Relaxed crystal structures

Mn4Fe2Ga3 (C2/m), relaxed in r2SCAN:
{"group": "C2/m", "cell": {"a": 8.4, "b": 3.688, "c": 16.105, "beta": 108.73}, "sites": [["Mn", "2a", 0, 0, 0], ["Mn", "4i", -0.0024, 0, 0.3343], ["Mn", "4i", 0.3389, 0, 0.059], ["Mn", "4i", 0.6665, 0, 0.2795], ["Mn", "2c", 0, 0, 0.5], ["Fe", "4i", 0.0031, 0, 0.1678], ["Fe", "4i", 0.3324, 0, 0.391], ["Ga", "4i", 0.6686, 0, 0.1108], ["Ga", "4i", 0.3357, 0, 0.2255], ["Ga", "4i", 0.6644, 0, 0.4424]]}
